Relaxed structures from a DFT study of SiH2Me2 adsorbed on bare Cu(111)

They can include metastable forms and reference structures, such as a clean host or a free molecule. Learned potentials proposed many of the starting structures, and made any amorphous part.

A slab (C2Cu64H8Si), relaxed in r2SCAN+rVV10 with the first 32 atoms held:
75
Lattice="10.07 0 0 -5.035 8.7209 0 0 0 27" pbc="T T F"
Cu 0 1.454 5
Cu 2.518 1.454 5
Cu 5.035 1.454 5
Cu 7.553 1.454 5
Cu -1.259 3.634 5
Cu 1.259 3.634 5
Cu 3.776 3.634 5
Cu 6.294 3.634 5
Cu -2.518 5.814 5
Cu 0 5.814 5
Cu 2.518 5.814 5
Cu 5.035 5.814 5
Cu -3.776 7.994 5
Cu -1.259 7.994 5
Cu 1.259 7.994 5
Cu 3.776 7.994 5
Cu 1.259 0.727 7.056
Cu 3.776 0.727 7.056
Cu 6.294 0.727 7.056
Cu 8.811 0.727 7.056
Cu 0 2.907 7.056
Cu 2.518 2.907 7.056
Cu 5.035 2.907 7.056
Cu 7.553 2.907 7.056
Cu -1.259 5.087 7.056
Cu 1.259 5.087 7.056
Cu 3.776 5.087 7.056
Cu 6.294 5.087 7.056
Cu -2.518 7.267 7.056
Cu 0 7.267 7.056
Cu 2.518 7.267 7.056
Cu 5.035 7.267 7.056
Cu 2.482 0.021 9.094
Cu 4.995 0.021 9.088
Cu 7.516 0.018 9.092
Cu 10.038 0.015 9.104
Cu 1.229 2.2 9.104
Cu 3.738 2.211 9.11
Cu 6.254 2.2 9.09
Cu 8.777 2.2 9.098
Cu -0.034 4.383 9.092
Cu 2.494 4.372 9.114
Cu 4.984 4.39 9.137
Cu 7.516 4.385 9.09
Cu -1.297 6.565 9.088
Cu 1.222 6.562 9.086
Cu 3.755 6.555 9.114
Cu 6.248 6.558 9.11
Cu -0.051 1.483 11.134
Cu 2.461 1.472 11.126
Cu 5.001 1.455 11.114
Cu 7.509 1.478 11.128
Cu 6.28 3.641 11.099
Cu -1.302 3.659 11.128
Cu 1.181 3.656 11.119
Cu -2.537 5.843 11.114
Cu -0.051 5.843 11.122
Cu 2.437 5.861 11.103
Cu -3.82 8.034 11.126
Cu -1.305 8.021 11.122
Cu 1.208 8.024 11.123
Cu 3.718 8.051 11.119
Cu 3.718 3.644 11.215
Cu 4.997 5.859 11.217
H 3.547 3.335 12.773
H 5.188 6.15 12.777
Si 4.366 4.744 13.234
H 6.514 3.559 13.73
H 2.23 5.951 13.725
C 5.69 3.977 14.315
C 3.04 5.51 14.314
H 5.263 3.172 14.918
H 3.474 6.299 14.934
H 2.605 4.75 14.967
H 6.106 4.733 14.986

A slab (C2Cu64H8Si), relaxed in r2SCAN+rVV10 with the first 32 atoms held:
75
Lattice="10.07 0 0 -5.035 8.7209 0 0 0 27" pbc="T T F"
Cu 0 1.454 5
Cu 2.518 1.454 5
Cu 5.035 1.454 5
Cu 7.553 1.454 5
Cu -1.259 3.634 5
Cu 1.259 3.634 5
Cu 3.776 3.634 5
Cu 6.294 3.634 5
Cu -2.518 5.814 5
Cu 0 5.814 5
Cu 2.518 5.814 5
Cu 5.035 5.814 5
Cu -3.776 7.994 5
Cu -1.259 7.994 5
Cu 1.259 7.994 5
Cu 3.776 7.994 5
Cu 1.259 0.727 7.056
Cu 3.776 0.727 7.056
Cu 6.294 0.727 7.056
Cu 8.811 0.727 7.056
Cu 0 2.907 7.056
Cu 2.518 2.907 7.056
Cu 5.035 2.907 7.056
Cu 7.553 2.907 7.056
Cu -1.259 5.087 7.056
Cu 1.259 5.087 7.056
Cu 3.776 5.087 7.056
Cu 6.294 5.087 7.056
Cu -2.518 7.267 7.056
Cu 0 7.267 7.056
Cu 2.518 7.267 7.056
Cu 5.035 7.267 7.056
Cu 2.482 0.019 9.093
Cu 4.997 0.019 9.091
Cu 7.514 0.021 9.096
Cu 10.033 0.021 9.099
Cu 1.223 2.203 9.098
Cu 3.737 2.212 9.113
Cu 6.258 2.201 9.093
Cu 8.775 2.203 9.097
Cu -0.038 4.384 9.092
Cu 2.488 4.377 9.114
Cu 4.985 4.376 9.117
Cu 7.517 4.383 9.091
Cu -1.297 6.562 9.095
Cu 1.218 6.562 9.091
Cu 3.739 6.562 9.095
Cu 6.259 6.564 9.093
Cu -0.051 1.48 11.132
Cu 2.461 1.465 11.116
Cu 5 1.464 11.111
Cu 7.51 1.479 11.127
Cu -1.307 3.662 11.13
Cu 1.192 3.66 11.117
Cu 6.263 3.66 11.113
Cu -2.562 5.841 11.128
Cu -0.049 5.843 11.126
Cu 2.462 5.861 11.111
Cu 4.995 5.855 11.114
Cu -3.822 8.021 11.131
Cu -1.305 8.019 11.129
Cu 1.211 8.021 11.13
Cu 3.728 8.027 11.129
Cu 3.729 3.661 11.209
H 3.365 3.515 12.891
H 6.348 3.064 13.837
H 5.183 5.921 13.814
H 5.321 1.678 14.213
H 3.485 6.206 14.209
Si 4.018 3.785 14.263
C 5.527 2.718 14.473
C 4.36 5.603 14.461
H 2.933 3.35 15.183
H 5.867 2.751 15.511
H 4.641 5.822 15.495

A slab (C2Cu64H8Si), relaxed in rev-vdW-DF2 with the first 32 atoms held:
75
Lattice="10.204 0 0 -5.102 8.8369 0 0 0 27.3591" pbc="T T F"
Cu 0 1.473 5.066
Cu 2.551 1.473 5.066
Cu 5.102 1.473 5.066
Cu 7.653 1.473 5.066
Cu -1.276 3.682 5.066
Cu 1.276 3.682 5.066
Cu 3.826 3.682 5.066
Cu 6.378 3.682 5.066
Cu -2.551 5.891 5.066
Cu 0 5.891 5.066
Cu 2.551 5.891 5.066
Cu 5.102 5.891 5.066
Cu -3.826 8.1 5.066
Cu -1.276 8.1 5.066
Cu 1.276 8.1 5.066
Cu 3.826 8.1 5.066
Cu 1.276 0.737 7.15
Cu 3.826 0.737 7.15
Cu 6.378 0.737 7.15
Cu 8.928 0.737 7.15
Cu 0 2.946 7.15
Cu 2.551 2.946 7.15
Cu 5.102 2.946 7.15
Cu 7.653 2.946 7.15
Cu -1.276 5.155 7.15
Cu 1.276 5.155 7.15
Cu 3.826 5.155 7.15
Cu 6.378 5.155 7.15
Cu -2.551 7.364 7.15
Cu 0 7.364 7.15
Cu 2.552 7.364 7.15
Cu 5.102 7.364 7.15
Cu 2.516 0.02 9.211
Cu 5.062 0.02 9.206
Cu 7.617 0.017 9.209
Cu 10.173 0.016 9.221
Cu 1.246 2.228 9.221
Cu 3.79 2.241 9.232
Cu 6.34 2.225 9.204
Cu 8.895 2.228 9.216
Cu -0.032 4.441 9.209
Cu 2.53 4.428 9.233
Cu 7.62 4.443 9.205
Cu 1.237 6.65 9.2
Cu 3.808 6.64 9.233
Cu 6.331 6.643 9.232
Cu -1.313 6.652 9.206
Cu 5.052 4.447 9.256
Cu 6.371 3.685 11.233
Cu 2.468 5.939 11.237
Cu -0.048 1.5 11.282
Cu 2.498 1.491 11.271
Cu 5.07 1.476 11.259
Cu 7.612 1.495 11.276
Cu -1.315 3.706 11.276
Cu 1.201 3.703 11.265
Cu -2.569 5.918 11.259
Cu -0.049 5.92 11.27
Cu -3.868 8.138 11.271
Cu -1.32 8.126 11.272
Cu 1.226 8.129 11.27
Cu 3.772 8.154 11.265
Cu 3.773 3.699 11.364
Cu 5.061 5.928 11.364
H 3.636 3.444 12.966
H 5.222 6.17 12.966
Si 4.424 4.81 13.473
H 6.555 3.571 13.948
H 2.292 6.05 13.935
C 5.758 4.034 14.549
C 3.086 5.588 14.541
H 5.317 3.253 15.189
H 2.624 4.822 15.183
H 6.216 4.801 15.192
H 3.524 6.369 15.182

A slab (C2Cu64H8Si), relaxed in vdW-DF2 with the first 32 atoms held:
75
Lattice="10.6168 0 0 -5.3084 9.1944 0 0 0 28.4661" pbc="T T F"
Cu 0 1.533 5.271
Cu 2.655 1.533 5.271
Cu 5.308 1.533 5.271
Cu 7.963 1.533 5.271
Cu -1.327 3.831 5.271
Cu 1.327 3.831 5.271
Cu 3.981 3.831 5.271
Cu 6.636 3.831 5.271
Cu -2.655 6.13 5.271
Cu 0 6.13 5.271
Cu 2.655 6.13 5.271
Cu 5.308 6.13 5.271
Cu -3.981 8.428 5.271
Cu -1.327 8.428 5.271
Cu 1.327 8.428 5.271
Cu 3.981 8.428 5.271
Cu 1.327 0.766 7.439
Cu 3.981 0.766 7.439
Cu 6.636 0.766 7.439
Cu 9.289 0.766 7.439
Cu 0 3.065 7.439
Cu 2.655 3.065 7.439
Cu 5.308 3.065 7.439
Cu 7.963 3.065 7.439
Cu -1.327 5.363 7.439
Cu 1.327 5.363 7.439
Cu 3.981 5.363 7.439
Cu 6.636 5.363 7.439
Cu -2.655 7.662 7.439
Cu 0 7.662 7.439
Cu 2.655 7.662 7.439
Cu 5.308 7.662 7.439
Cu 2.634 0.015 9.58
Cu 5.285 0.014 9.587
Cu 7.936 0.014 9.581
Cu 10.592 0.015 9.582
Cu 1.303 2.312 9.589
Cu 3.959 2.31 9.583
Cu 6.611 2.309 9.581
Cu 9.265 2.312 9.587
Cu -0.024 4.611 9.588
Cu 2.63 4.61 9.585
Cu 5.283 4.621 9.605
Cu 7.94 4.609 9.581
Cu -1.348 6.912 9.579
Cu 1.302 6.912 9.582
Cu 3.965 6.904 9.605
Cu 6.601 6.904 9.603
Cu -0.025 1.549 11.743
Cu 2.631 1.545 11.743
Cu 5.285 1.544 11.743
Cu 7.938 1.546 11.745
Cu -1.349 3.843 11.742
Cu 1.299 3.843 11.745
Cu 3.948 3.831 11.727
Cu 6.621 3.829 11.721
Cu -2.66 6.142 11.717
Cu -0.025 6.144 11.744
Cu 2.612 6.142 11.728
Cu -1.349 8.442 11.742
Cu 1.302 8.443 11.742
Cu -3.997 8.456 11.718
Cu 3.95 8.458 11.723
Cu 5.282 6.142 11.81
H 5.201 6.11 13.858
H -2.564 5.689 14.884
H -3.901 8.554 14.877
H 7.093 4.267 15.307
Si 5.671 6.324 15.279
H 5.018 8.737 15.33
C 7.252 5.325 15.534
C -4.685 8.175 15.54
H 4.581 5.817 16.151
H -3.019 5.4 16.569
H -4.386 8.386 16.57

The free adsorbate (C2H8Si), relaxed in rev-vdW-DF2:
11
C2H8Si
Si -0.317 -0.524 -0.407
H 0.179 -1.923 -0.593
H -1.578 -0.388 -1.201
C -0.682 -0.223 1.411
H 0.228 -0.336 2.017
H -1.432 -0.93 1.793
H -1.067 0.795 1.569
C 0.965 0.69 -1.049
H 0.612 1.725 -0.938
H 1.185 0.52 -2.112
H 1.908 0.595 -0.49

The free adsorbate (C2H8Si), relaxed in vdW-DF2:
11
C2H8Si
Si -0.319 -0.527 -0.41
H 0.176 -1.916 -0.593
H -1.572 -0.389 -1.197
C -0.688 -0.225 1.421
H 0.215 -0.34 2.026
H -1.433 -0.93 1.796
H -1.072 0.785 1.581
C 0.972 0.694 -1.057
H 0.623 1.725 -0.951
H 1.187 0.521 -2.113
H 1.91 0.601 -0.504
